Relaxed point defects in MgIn2Se4 (I-4)

Each is one defect in a periodic cell, named by the atoms that it adds and removes. Nearby atoms may have rearranged, and its site needn't be the most stable one. Unless it was free, the lattice is the bulk crystal's, which may come from another functional.

One Mg vacancy (In32Mg15Se64, charge -2), relaxed in r2SCAN:
111
Lattice="0 -11.7745 -11.6512 -11.7745 0 -11.6512 11.7745 0 -11.6512" pbc="T T T"
Se -1.559 -10.355 -30.685
Mg -2.925 -8.829 -29.14
Se -4.496 -10.196 -27.6
Se 1.379 -10.205 -27.6
Se -1.395 -7.447 -27.583
In 2.944 -11.769 -26.233
In -2.937 -5.87 -26.191
Se -7.261 -10.216 -24.853
Se 1.364 -7.431 -24.851
Se -1.373 -10.227 -24.841
Se 4.515 -10.228 -24.836
Se -4.523 -7.448 -24.848
Se -1.386 -4.327 -24.822
Mg -5.913 -11.762 -23.301
In -2.953 -8.833 -23.302
In 2.941 -8.818 -23.315
Mg -5.888 -5.888 -23.297
Mg 0.01 -5.857 -23.293
In -8.868 -8.915 -23.242
In -2.906 -2.861 -23.242
Se -10.258 -10.472 -21.819
Se -4.328 -10.41 -21.752
Se 1.559 -10.399 -21.762
Se 7.459 -10.394 -21.783
Se -7.437 -7.254 -21.769
Se -1.558 -7.257 -21.765
Se 4.313 -7.246 -21.756
Se -4.339 -4.519 -21.771
Se 1.566 -4.507 -21.753
Se -1.513 -1.301 -21.825
In -11.701 -8.879 -20.486
In -0.073 -2.893 -20.488
In -5.905 -8.827 -20.394
In -0.004 -8.829 -20.383
In 5.904 -8.837 -20.43
In -5.869 -2.947 -20.394
Se -7.468 -10.399 -19.024
Se -1.564 -10.382 -19.001
Se 4.33 -10.368 -19.022
Se -10.202 -7.27 -19.023
Se -4.312 -7.297 -19.004
Se 1.578 -7.287 -19.005
Se 7.458 -7.279 -19.023
Se -7.46 -4.479 -19.004
Se -1.571 -4.503 -19.025
Se 4.317 -4.494 -19.023
Se -4.303 -1.375 -19.028
Se 1.559 -1.418 -19.034
In -5.876 -11.758 -17.475
Mg -8.84 -8.828 -17.496
Mg 2.945 -8.849 -17.457
In -11.757 -5.894 -17.485
In -5.886 -5.887 -17.481
In -0.016 -5.879 -17.487
In 5.888 -5.886 -17.485
Mg -2.934 -2.946 -17.498
Mg 2.925 -2.945 -17.489
Mg 8.829 -2.925 -17.456
In -5.896 -0.016 -17.478
In 0 0.001 -17.533
Mg -2.943 -8.842 -17.443
Mg -8.831 -2.935 -17.444
Se -1.381 -1.567 -15.951
Se -4.512 -10.201 -15.922
Se 1.407 -10.21 -15.92
Se -7.283 -7.46 -15.943
Se -1.362 -7.473 -15.922
Se 4.507 -7.458 -15.933
Se -10.414 -4.298 -15.919
Se -4.491 -4.311 -15.943
Se 1.394 -4.326 -15.93
Se 7.266 -4.314 -15.931
Se -7.262 -1.572 -15.926
Se 4.495 -1.577 -15.949
In -8.828 -5.865 -14.569
In -2.945 -5.906 -14.569
In -2.944 -0.004 -14.582
In -2.895 -11.706 -14.477
In 2.937 -5.904 -14.54
In -8.877 -0.067 -14.48
Se -4.512 -7.428 -13.177
Se 1.387 -7.449 -13.17
Se -7.26 -4.343 -13.178
Se -1.362 -4.342 -13.199
Se 4.523 -4.327 -13.196
Se 7.262 -1.558 -13.201
Se -4.512 -1.545 -13.185
Se 1.375 -1.547 -13.19
Se -1.296 -10.305 -13.11
Se -10.476 -1.466 -13.11
In -2.854 -8.877 -11.723
In -2.938 -2.955 -11.663
In -8.919 -2.895 -11.724
In 2.954 -2.94 -11.65
Mg -5.887 -5.886 -11.648
Mg -0.008 -5.917 -11.641
Mg 0 0 -11.645
Mg 5.914 -0.012 -11.65
Se -1.565 -7.265 -10.1
Se -4.314 -4.526 -10.105
Se 1.558 -4.516 -10.115
Se -7.459 -1.377 -10.13
Se -1.559 -1.372 -10.109
Se 4.328 -1.363 -10.099
In -5.904 -2.934 -8.778
In 0.005 -2.945 -8.732
Se -1.576 -4.486 -7.352
Se -4.328 -1.405 -7.37
Se 1.566 -1.392 -7.35
In 0.001 0 -5.779
Se -1.408 -1.562 -4.269
